Relaxed structures: Fm-3m Co2FeAl(110) on F-43m GaN(110)

2 cells of Co2FeAl(110) on 3 of GaN(110), with [001] along [1-1-2]; the film is strained by −2.4% and −2.4% in the plane and +2.7% along its normal. The learned potential PET-MAD placed the film on the substrate, for up to three pairs of terminations. DFT then relaxed up to 6 Å on each side of the interface, with the rest of the substrate held and the rest of the film rigid, and the same atoms of each slab alone.

The strained slab of Fm-3m Co2FeAl(110) alone (12 Al, 24 Co and 12 Fe atoms), relaxed in r2SCAN+rVV10:
48
Lattice="3.1795 4.4965 0 -6.359 4.4965 0 0 0 24" pbc="T T F"
Al 0.009 3.415 6.868
Al -3.17 5.663 6.868
Fe -1.581 1.167 7.029
Co 0.801 1.163 6.966
Fe -4.76 3.415 7.029
Co -2.378 3.411 6.966
Co 2.397 3.419 6.966
Co -0.783 5.668 6.966
Al 0.009 0.043 9
Al -3.17 2.291 9.001
Co -0.78 2.299 8.967
Fe 1.599 2.291 8.964
Co -3.96 4.547 8.967
Fe -1.581 4.539 8.964
Co 0.798 4.532 8.967
Co -2.381 6.78 8.967
Fe -1.581 1.167 11.004
Co 0.805 1.168 10.999
Fe -4.76 3.415 11.004
Co -2.374 3.417 10.999
Al 0.009 3.415 11.009
Co 2.393 3.414 11
Al -3.17 5.663 11.009
Co -0.787 5.662 11
Al 0.009 0.043 13.024
Al -3.17 2.291 13.024
Co -0.786 2.291 13.024
Fe 1.599 2.291 13.024
Co -3.965 4.54 13.024
Fe -1.581 4.54 13.024
Co 0.804 4.54 13.024
Co -2.375 6.788 13.024
Fe -1.581 1.167 15.073
Co 0.804 1.167 15.073
Fe -4.76 3.416 15.073
Co -2.375 3.416 15.073
Al 0.009 3.416 15.073
Co 2.394 3.416 15.073
Al -3.17 5.664 15.073
Co -0.786 5.664 15.073
Al 0.009 0.043 17.121
Al -3.17 2.291 17.121
Co -0.786 2.291 17.121
Fe 1.599 2.291 17.121
Co -3.965 4.54 17.121
Fe -1.581 4.54 17.121
Co 0.804 4.54 17.121
Co -2.375 6.788 17.121
